Relaxed structures from a DFT study of interstitial Si at the Si core of the Frank partial of vacancy type in SiC (P63mc)

They can include metastable forms and reference structures, such as a clean host or a free molecule. Learned potentials proposed many of the starting structures, and made any amorphous part.

Carriers that the clean core traps (360 C and 360 Si atoms, charge +2), relaxed in r2SCAN:
720
Lattice="15.9459 -19.0004 0.0069 16.0182 19.0004 0.1043 0 0 12.3107" pbc="T T T"
Si 19.473 -8.438 0.047
C 14.196 -6.49 0.048
C 21.252 -8.997 0.051
C 19.481 -6.547 0.069
Si 15.981 -5.932 0.065
Si 21.235 -5.874 0.072
C 16.032 -4.06 0.1
C 21.255 -4.001 0.091
C 10.71 -3.708 0.065
Si 17.793 -3.443 0.104
Si 12.549 -3.337 0.1
C 17.878 -1.564 0.14
Si 21.377 -0.947 0.133
C 8.991 2.863 0.118
C 19.498 3.428 0.146
Si 16.029 4.06 0.147
C 10.689 5.603 0.114
Si 7.118 5.744 0.066
C 16.011 5.931 0.119
C 21.277 5.857 0.103
Si 12.456 6.373 0.116
Si 17.766 6.578 0.112
C 7.126 7.652 0.064
C 12.468 8.252 0.095
C 17.768 8.466 0.089
Si 10.658 8.677 0.086
Si 15.989 9.081 0.09
C 10.662 10.561 0.066
C 12.694 -1.512 0.181
Si 10.982 -0.871 0.232
Si 16.132 -0.939 0.153
C 16.134 0.928 0.184
Si 14.39 1.55 0.202
Si 19.531 1.571 0.2
C 14.297 3.409 0.158
Si 10.734 3.744 0.151
Si 21.241 4.016 0.165
C 11.047 0.917 0.29
C 21.396 0.91 0.252
Si 9.225 1.023 0.396
Si 6.357 0.233 1.223
C 4.493 -0.356 1.347
C 7.999 -3.316 1.406
C 2.627 -2.899 1.448
Si 4.458 -2.303 1.42
Si 0.797 0.326 1.431
C 16.784 -16.752 1.474
C 18.617 -14.2 1.521
C 13.232 -14.038 1.506
Si 15.036 -13.485 1.516
Si 20.408 -13.519 1.548
C 15.039 -11.57 1.543
C 9.729 -11.099 1.522
Si 13.284 -10.823 1.538
C 7.944 -8.384 1.502
Si 11.513 -8.147 1.538
C 6.164 -5.671 1.477
Si 7.97 -5.22 1.462
C 30.894 -0.306 1.548
C 25.347 0.421 1.452
Si 27.264 0.518 1.54
C 6.35 2.285 1.479
Si 2.669 2.879 1.471
C 20.4 -11.589 1.574
Si 18.608 -10.997 1.562
C 18.598 -9.097 1.58
C 13.263 -8.933 1.553
C 23.924 -8.749 1.601
Si 16.83 -8.458 1.576
Si 22.118 -8.311 1.595
C 16.845 -6.568 1.601
C 22.118 -6.439 1.608
C 11.519 -6.266 1.556
Si 18.61 -5.94 1.611
Si 13.339 -5.833 1.589
Si 23.867 -5.722 1.603
C 18.65 -4.062 1.636
C 13.399 -3.984 1.634
C 23.849 -3.897 1.603
Si 15.182 -3.421 1.644
Si 20.398 -3.409 1.636
Si 9.818 -3.011 1.608
Si 25.508 -2.998 1.598
C 29.112 -2.935 1.574
Si 24.242 -1.134 1.563
C 27.377 2.519 1.582
Si 29.206 3.033 1.589
Si 8.039 3.306 1.631
Si 23.87 3.817 1.622
C 8.029 5.217 1.617
C 23.931 5.649 1.599
Si 25.751 6.011 1.617
Si 9.776 6.094 1.645
Si 20.411 6.52 1.645
C 9.796 7.979 1.627
Si 7.981 8.37 1.605
C 15.123 8.423 1.632
C 20.418 8.395 1.621
Si 23.993 8.731 1.612
Si 13.327 8.939 1.63
Si 18.653 9.084 1.624
C 13.319 10.84 1.609
C 18.641 10.979 1.607
Si 11.51 11.292 1.603
Si 22.201 11.422 1.603
Si 16.857 11.635 1.605
C 11.496 13.212 1.591
C 16.841 13.557 1.586
Si 13.219 14.081 1.585
Si 18.639 14.177 1.578
Si 14.977 16.752 1.561
C 15.281 -1.555 1.689
C 20.503 -1.537 1.668
Si 13.551 -0.917 1.717
Si 18.738 -0.948 1.68
C 13.574 0.925 1.749
C 18.731 0.923 1.726
Si 16.967 1.565 1.714
C 11.682 3.32 1.702
C 16.901 3.439 1.686
C 22.093 3.364 1.691
Si 13.409 3.99 1.692
Si 18.636 4.065 1.689
C 13.372 5.84 1.659
C 18.642 5.935 1.653
Si 15.122 6.538 1.654
C 9.952 -1.18 1.8
Si 11.83 1.505 1.803
Si 22.21 1.528 1.885
C 8.767 -0.069 2.044
C 7.284 -0.558 2.61
Si 7.182 -2.507 2.9
Si 3.569 0.307 2.92
Si 24.503 1.275 2.898
C 14.046 -16.691 3.016
Si 15.882 -16.094 3.02
C 15.913 -14.171 3.05
Si 8.846 -7.844 3.041
C 8.832 -5.948 3.019
Si 5.313 -4.943 3.009
C 5.346 -3 2.969
C 1.718 -0.323 2.96
C 3.587 2.238 3.002
Si 5.406 2.908 3.027
Si 17.715 -13.555 3.064
Si 12.386 -13.292 3.051
C 17.716 -11.637 3.093
C 12.382 -11.384 3.073
Si 15.943 -10.969 3.088
Si 21.264 -10.888 3.121
Si 10.638 -10.564 3.064
C 15.934 -9.074 3.108
C 21.252 -8.997 3.129
C 10.599 -8.677 3.071
Si 14.178 -8.367 3.1
Si 19.473 -8.437 3.125
Si 24.798 -8.047 3.142
C 14.196 -6.489 3.126
C 19.481 -6.546 3.146
C 24.801 -6.173 3.141
Si 15.981 -5.932 3.143
Si 21.235 -5.87 3.15
Si 10.661 -5.57 3.094
Si 26.524 -5.279 3.139
C 10.71 -3.708 3.143
Si 22.994 -3.325 3.14
C 26.499 -3.341 3.135
Si 28.17 -2.347 3.114
C 23.166 -1.415 3.119
C 28.091 -0.274 3.077
Si 29.984 0.357 3.094
C 24.706 3.095 3.116
Si 26.556 3.334 3.134
C 5.383 4.871 3.08
C 26.602 5.249 3.143
Si 7.118 5.744 3.143
Si 23.071 6.342 3.149
C 7.126 7.652 3.142
C 23.076 8.209 3.149
C 10.663 10.56 3.144
C 21.303 10.852 3.144
C 15.974 10.983 3.148
Si 14.174 11.55 3.144
Si 19.537 11.592 3.142
C 14.147 13.493 3.127
C 19.528 13.51 3.122
Si 15.929 14.188 3.122
C 15.903 16.118 3.103
Si 17.73 16.752 3.089
C 16.033 -4.06 3.177
C 21.256 -3.997 3.167
Si 17.794 -3.441 3.181
Si 12.549 -3.337 3.177
C 17.88 -1.564 3.214
Si 16.135 -0.938 3.227
Si 21.365 -0.917 3.219
C 8.991 2.863 3.196
C 14.297 3.409 3.234
C 19.493 3.424 3.225
Si 10.734 3.744 3.229
Si 21.242 4.002 3.227
Si 16.029 4.059 3.224
C 10.689 5.603 3.192
C 16.011 5.93 3.195
C 21.275 5.856 3.182
Si 12.456 6.373 3.194
Si 17.766 6.578 3.189
C 12.468 8.252 3.173
C 17.768 8.467 3.166
Si 10.659 8.677 3.164
Si 21.32 8.966 3.157
Si 15.989 9.081 3.167
C 12.694 -1.512 3.257
Si 10.981 -0.871 3.308
C 16.14 0.929 3.253
Si 14.394 1.55 3.274
Si 19.549 1.557 3.287
C 11.047 0.917 3.367
C 21.287 0.916 3.353
Si 9.225 1.023 3.474
Si 6.357 0.233 4.301
C 4.492 -0.356 4.426
Si 7.97 -5.22 4.54
C 7.999 -3.315 4.484
C 2.627 -2.899 4.526
Si 4.458 -2.303 4.498
Si 0.796 0.325 4.511
C 25.271 0.454 4.462
Si 2.668 2.879 4.55
C 16.784 -16.752 4.553
C 18.617 -14.2 4.599
C 13.233 -14.037 4.583
Si 15.035 -13.486 4.594
Si 20.407 -13.519 4.626
C 15.041 -11.57 4.621
C 9.729 -11.096 4.599
Si 18.608 -10.997 4.639
Si 13.287 -10.82 4.616
C 13.264 -8.931 4.633
C 7.944 -8.382 4.58
Si 11.514 -8.145 4.617
C 11.519 -6.265 4.634
C 6.165 -5.67 4.555
Si 24.236 -1.114 4.634
C 30.899 -0.306 4.631
Si 27.202 0.531 4.585
C 6.35 2.285 4.557
Si 14.977 16.753 4.641
C 20.4 -11.589 4.651
C 18.597 -9.097 4.657
C 23.924 -8.749 4.679
Si 16.829 -8.458 4.654
Si 22.118 -8.31 4.672
C 16.844 -6.568 4.679
C 22.118 -6.438 4.685
Si 18.609 -5.94 4.688
Si 13.339 -5.833 4.667
Si 23.866 -5.718 4.679
C 18.648 -4.064 4.713
C 13.399 -3.984 4.711
C 23.846 -3.892 4.678
Si 15.182 -3.42 4.721
Si 20.396 -3.409 4.713
Si 9.818 -3.011 4.685
Si 25.503 -2.986 4.675
C 29.113 -2.936 4.656
C 20.495 -1.544 4.747
C 27.369 2.521 4.655
Si 29.195 3.03 4.663
Si 8.04 3.306 4.709
Si 23.877 3.81 4.671
C 8.029 5.216 4.695
C 23.932 5.651 4.673
C 13.372 5.84 4.736
C 18.639 5.936 4.73
Si 25.755 6.012 4.686
Si 9.776 6.094 4.723
Si 15.122 6.538 4.731
Si 20.409 6.521 4.717
C 9.796 7.979 4.705
Si 7.981 8.37 4.683
C 15.123 8.423 4.71
C 20.416 8.397 4.698
Si 23.994 8.733 4.689
Si 13.328 8.939 4.708
Si 18.652 9.085 4.701
C 13.319 10.84 4.687
C 18.641 10.98 4.684
Si 11.511 11.292 4.681
Si 22.201 11.423 4.68
Si 16.857 11.636 4.683
C 11.497 13.211 4.671
C 16.84 13.558 4.664
Si 13.219 14.082 4.665
Si 18.639 14.177 4.656
C 15.281 -1.554 4.764
Si 13.551 -0.917 4.793
Si 18.732 -0.94 4.757
C 13.574 0.925 4.822
C 18.7 0.927 4.805
Si 16.958 1.564 4.794
C 11.681 3.32 4.779
C 16.895 3.439 4.765
C 22.092 3.362 4.761
Si 13.408 3.989 4.768
Si 18.633 4.063 4.759
C 9.953 -1.18 4.877
Si 11.831 1.505 4.879
Si 22.169 1.518 4.939
C 8.768 -0.069 5.121
C 7.285 -0.558 5.688
Si 24.478 1.275 5.933
C 5.346 -3 6.047
Si 7.182 -2.507 5.978
C 1.717 -0.324 6.04
Si 3.569 0.307 5.999
C 14.04 -16.691 6.092
Si 15.878 -16.096 6.097
C 15.912 -14.172 6.128
Si 17.714 -13.555 6.141
Si 12.384 -13.294 6.125
C 12.381 -11.384 6.15
Si 10.638 -10.564 6.14
C 10.599 -8.676 6.15
Si 8.846 -7.844 6.12
C 8.832 -5.947 6.097
Si 5.313 -4.943 6.087
C 28.058 -0.269 6.141
C 3.586 2.238 6.08
Si 5.406 2.908 6.105
C 17.716 -11.637 6.171
Si 15.943 -10.969 6.166
Si 21.264 -10.888 6.199
C 15.934 -9.075 6.186
C 21.251 -8.997 6.206
Si 14.178 -8.366 6.179
Si 19.472 -8.438 6.203
Si 24.798 -8.047 6.219
C 14.195 -6.489 6.204
C 19.48 -6.547 6.224
C 24.8 -6.172 6.217
Si 15.98 -5.932 6.221
Si 21.234 -5.872 6.226
Si 10.661 -5.57 6.173
Si 26.522 -5.277 6.215
C 21.253 -4.001 6.244
C 10.711 -3.707 6.221
Si 22.99 -3.324 6.214
C 26.494 -3.342 6.211
Si 28.159 -2.34 6.188
C 23.155 -1.42 6.194
Si 29.965 0.358 6.164
C 24.696 3.093 6.185
Si 26.546 3.33 6.199
C 5.383 4.871 6.157
C 26.6 5.248 6.219
Si 7.118 5.744 6.221
Si 23.071 6.343 6.219
C 7.126 7.652 6.22
C 23.075 8.211 6.225
C 17.767 8.468 6.244
Si 10.659 8.677 6.241
Si 21.32 8.967 6.232
Si 15.989 9.081 6.244
C 10.662 10.56 6.222
C 21.303 10.852 6.221
C 15.974 10.983 6.225
Si 14.174 11.55 6.222
Si 19.537 11.593 6.219
C 14.147 13.493 6.206
C 19.528 13.51 6.199
Si 15.929 14.188 6.201
C 15.902 16.118 6.182
Si 17.729 16.752 6.168
C 16.03 -4.06 6.254
Si 17.791 -3.443 6.257
Si 12.55 -3.337 6.255
C 17.873 -1.567 6.29
C 12.696 -1.511 6.335
Si 16.13 -0.938 6.304
Si 21.357 -0.92 6.292
C 16.124 0.928 6.331
Si 19.53 1.556 6.35
C 8.991 2.863 6.274
C 14.293 3.409 6.312
C 19.489 3.425 6.299
Si 10.734 3.744 6.306
Si 21.238 4.005 6.284
Si 16.025 4.06 6.298
C 10.689 5.602 6.269
C 16.009 5.931 6.273
C 21.273 5.859 6.256
Si 12.456 6.373 6.271
Si 17.764 6.579 6.264
C 12.468 8.252 6.251
Si 10.983 -0.871 6.386
C 11.049 0.917 6.444
C 21.267 0.914 6.429
Si 14.386 1.55 6.353
Si 9.226 1.023 6.551
Si 6.358 0.233 7.379
C 4.493 -0.356 7.503
C 25.252 0.456 7.532
C 16.781 -16.753 7.63
C 6.165 -5.671 7.633
Si 7.97 -5.22 7.618
C 8 -3.315 7.562
C 2.628 -2.9 7.604
Si 4.459 -2.303 7.575
Si 0.791 0.326 7.588
C 6.35 2.285 7.635
Si 2.667 2.879 7.627
C 18.616 -14.2 7.677
C 13.23 -14.039 7.66
Si 15.032 -13.487 7.671
Si 20.407 -13.519 7.703
C 15.039 -11.571 7.699
C 20.4 -11.589 7.729
C 9.729 -11.097 7.675
Si 18.607 -10.998 7.717
Si 13.285 -10.822 7.693
C 18.597 -9.097 7.735
C 13.264 -8.932 7.711
Si 16.829 -8.459 7.732
C 7.944 -8.384 7.658
Si 22.117 -8.31 7.75
Si 11.513 -8.146 7.695
C 11.519 -6.266 7.712
Si 13.339 -5.833 7.745
C 29.106 -2.933 7.732
Si 24.227 -1.117 7.702
C 30.883 -0.306 7.707
Si 27.18 0.534 7.65
C 27.361 2.52 7.729
Si 29.189 3.029 7.736
Si 23.872 3.818 7.728
C 23.929 5.654 7.747
C 11.495 13.211 7.748
C 16.841 13.557 7.742
Si 13.217 14.082 7.742
Si 18.639 14.176 7.734
Si 14.971 16.753 7.719
C 23.924 -8.749 7.756
C 16.843 -6.569 7.757
C 22.117 -6.439 7.763
Si 18.607 -5.942 7.765
Si 23.865 -5.719 7.755
C 18.644 -4.066 7.791
C 13.399 -3.984 7.79
C 23.843 -3.894 7.754
Si 15.182 -3.42 7.799
Si 20.391 -3.415 7.787
Si 9.818 -3.01 7.763
Si 25.498 -2.987 7.75
C 15.281 -1.554 7.844
C 20.483 -1.55 7.82
Si 18.722 -0.947 7.831
Si 8.04 3.306 7.787
C 16.891 3.44 7.841
C 22.084 3.373 7.827
Si 13.408 3.99 7.847
Si 18.626 4.068 7.825
C 8.029 5.216 7.773
C 13.372 5.84 7.815
C 18.638 5.938 7.806
Si 25.753 6.011 7.758
Si 9.776 6.094 7.8
Si 15.122 6.538 7.809
Si 20.407 6.524 7.788
C 9.796 7.979 7.783
Si 7.981 8.37 7.761
C 15.123 8.423 7.788
C 20.416 8.399 7.775
Si 23.994 8.73 7.766
Si 13.327 8.939 7.785
Si 18.652 9.085 7.779
C 13.319 10.84 7.764
C 18.641 10.98 7.762
Si 11.51 11.292 7.759
Si 22.201 11.422 7.758
Si 16.857 11.636 7.76
Si 13.551 -0.917 7.873
C 13.573 0.926 7.905
C 18.678 0.922 7.87
Si 16.939 1.565 7.867
C 11.681 3.32 7.858
C 9.953 -1.18 7.955
Si 11.83 1.505 7.959
Si 22.155 1.533 7.977
C 8.768 -0.069 8.199
C 7.285 -0.558 8.765
Si 24.433 1.295 8.965
C 5.346 -3.001 9.124
Si 7.182 -2.507 9.056
C 1.717 -0.324 9.115
Si 3.569 0.307 9.075
C 14.035 -16.692 9.169
Si 15.878 -16.096 9.174
C 15.91 -14.173 9.206
Si 17.714 -13.556 9.219
Si 12.381 -13.296 9.201
C 17.715 -11.638 9.249
C 12.379 -11.387 9.227
Si 15.942 -10.97 9.243
Si 10.635 -10.568 9.218
C 10.598 -8.68 9.229
Si 8.846 -7.845 9.197
C 8.832 -5.948 9.175
Si 5.313 -4.943 9.164
C 28.02 -0.271 9.22
Si 29.966 0.362 9.245
C 3.587 2.238 9.157
Si 5.406 2.908 9.182
C 24.686 3.094 9.249
C 5.383 4.871 9.235
Si 17.729 16.751 9.244
Si 21.264 -10.888 9.276
C 15.934 -9.075 9.264
C 21.251 -8.997 9.284
Si 14.177 -8.368 9.257
Si 19.472 -8.438 9.28
Si 24.797 -8.047 9.296
C 14.195 -6.49 9.282
C 19.48 -6.548 9.301
C 24.798 -6.172 9.294
Si 15.98 -5.933 9.299
Si 21.233 -5.873 9.304
Si 10.661 -5.57 9.25
Si 26.52 -5.28 9.293
C 16.031 -4.06 9.333
C 21.25 -4.001 9.322
C 10.711 -3.708 9.299
Si 17.792 -3.443 9.336
Si 12.549 -3.337 9.333
Si 22.987 -3.33 9.288
C 26.489 -3.343 9.288
Si 28.152 -2.35 9.267
C 23.141 -1.422 9.267
Si 26.539 3.329 9.264
Si 21.225 4.024 9.332
C 26.595 5.242 9.296
C 10.689 5.603 9.347
Si 7.118 5.744 9.299
C 21.27 5.865 9.333
Si 23.072 6.335 9.296
Si 12.456 6.373 9.349
Si 17.765 6.579 9.342
C 7.126 7.652 9.297
C 23.076 8.203 9.305
C 12.468 8.252 9.328
C 17.768 8.467 9.322
Si 10.658 8.677 9.319
Si 21.32 8.964 9.311
Si 15.989 9.081 9.322
C 10.662 10.56 9.299
C 21.304 10.85 9.3
C 15.974 10.983 9.303
Si 14.174 11.55 9.299
Si 19.537 11.592 9.297
C 14.147 13.493 9.282
C 19.528 13.51 9.277
Si 15.929 14.187 9.277
C 15.902 16.118 9.258
C 17.876 -1.564 9.373
C 12.695 -1.512 9.414
Si 16.13 -0.938 9.385
Si 21.342 -0.947 9.359
C 16.13 0.93 9.416
Si 14.388 1.55 9.435
Si 19.472 1.564 9.402
C 8.991 2.863 9.351
C 14.295 3.409 9.391
C 19.482 3.428 9.371
Si 10.734 3.744 9.385
Si 16.027 4.06 9.378
C 16.01 5.931 9.352
Si 10.982 -0.871 9.464
C 11.048 0.917 9.523
C 21.226 0.9 9.451
Si 9.226 1.023 9.629
Si 6.358 0.233 10.456
C 7.999 -3.316 10.639
C 4.493 -0.356 10.58
C 25.07 0.515 10.642
C 16.782 -16.752 10.706
C 13.226 -14.042 10.738
Si 15.033 -13.488 10.749
C 7.944 -8.385 10.736
C 6.165 -5.671 10.711
Si 7.97 -5.22 10.696
C 2.627 -2.9 10.68
Si 4.458 -2.303 10.653
Si 0.796 0.325 10.663
Si 27.214 0.55 10.744
C 6.35 2.285 10.712
Si 2.668 2.879 10.704
C 18.617 -14.2 10.754
Si 20.407 -13.519 10.781
C 15.037 -11.572 10.777
C 20.4 -11.589 10.807
C 9.723 -11.108 10.753
Si 18.607 -10.998 10.794
Si 13.283 -10.825 10.77
C 18.597 -9.097 10.813
C 13.263 -8.934 10.789
C 23.924 -8.749 10.834
Si 16.829 -8.459 10.809
Si 22.118 -8.31 10.828
Si 11.513 -8.147 10.772
C 16.844 -6.568 10.834
C 22.118 -6.437 10.841
C 11.519 -6.266 10.789
Si 18.609 -5.942 10.843
Si 13.339 -5.833 10.823
Si 23.865 -5.718 10.833
C 23.845 -3.889 10.831
Si 9.818 -3.011 10.841
Si 25.501 -2.982 10.827
C 29.108 -2.935 10.807
Si 24.186 -1.133 10.793
C 30.89 -0.306 10.779
C 27.351 2.518 10.808
Si 29.198 3.029 10.816
Si 23.873 3.777 10.799
C 23.921 5.62 10.832
Si 25.744 6 10.833
Si 7.981 8.37 10.838
Si 23.992 8.73 10.844
C 13.319 10.84 10.842
C 18.641 10.979 10.84
Si 11.51 11.291 10.836
Si 22.201 11.421 10.836
Si 16.857 11.635 10.838
C 11.496 13.21 10.824
C 16.841 13.557 10.819
Si 13.218 14.08 10.818
Si 18.639 14.176 10.811
Si 14.974 16.751 10.794
C 18.647 -4.064 10.87
C 13.399 -3.984 10.868
Si 15.181 -3.42 10.877
Si 20.395 -3.416 10.869
C 15.281 -1.554 10.923
C 20.494 -1.544 10.906
Si 18.728 -0.946 10.916
Si 8.04 3.306 10.864
C 11.682 3.32 10.936
C 16.898 3.44 10.921
C 22.068 3.37 10.895
Si 13.409 3.99 10.925
Si 18.632 4.07 10.911
C 8.029 5.216 10.85
C 13.372 5.84 10.893
C 18.641 5.936 10.886
Si 9.776 6.094 10.878
Si 15.122 6.538 10.887
Si 20.408 6.521 10.873
C 9.796 7.979 10.86
C 15.123 8.423 10.866
C 20.417 8.396 10.855
Si 13.327 8.939 10.863
Si 18.652 9.084 10.857
C 9.952 -1.18 11.033
Si 13.55 -0.917 10.951
C 13.573 0.925 10.984
C 18.707 0.93 10.966
Si 11.83 1.505 11.037
Si 16.95 1.565 10.956
Si 21.812 1.614 10.975
C 8.767 -0.069 11.277
C 7.284 -0.558 11.843
Si 7.182 -2.507 12.133
C 14.041 -16.69 12.246
Si 5.313 -4.943 12.242
C 5.346 -3.001 12.202
C 1.718 -0.324 12.192
Si 3.57 0.307 12.152
C 3.587 2.238 12.234
Si 15.882 -16.095 12.252
C 15.912 -14.172 12.283
Si 17.715 -13.555 12.296
Si 12.383 -13.302 12.283
C 17.715 -11.637 12.326
C 12.373 -11.393 12.305
Si 15.942 -10.969 12.32
Si 10.633 -10.568 12.295
C 15.935 -9.075 12.341
C 10.598 -8.681 12.304
Si 14.178 -8.367 12.334
Si 8.846 -7.845 12.274
C 8.832 -5.948 12.252
Si 10.661 -5.57 12.328
Si 28.162 -2.351 12.342
C 28.055 -0.268 12.294
Si 29.981 0.361 12.317
Si 24.804 1.282 12.259
Si 5.407 2.908 12.26
C 5.383 4.871 12.313
C 15.902 16.118 12.334
Si 17.73 16.751 12.321
Si 21.264 -10.888 12.354
Si 24.797 -8.047 12.374
C 24.799 -6.172 12.372
Si 26.522 -5.28 12.369
Si 22.995 -3.337 12.377
C 26.493 -3.341 12.362
C 23.163 -1.43 12.364
C 24.646 3.06 12.361
Si 26.578 3.331 12.368
C 26.582 5.234 12.377
Si 23.075 6.336 12.38
C 23.077 8.204 12.381
Si 21.32 8.965 12.389
C 21.304 10.85 12.377
C 15.974 10.982 12.381
Si 14.174 11.549 12.377
Si 19.537 11.592 12.375
C 14.147 13.493 12.359
C 19.528 13.51 12.354
Si 15.93 14.187 12.355
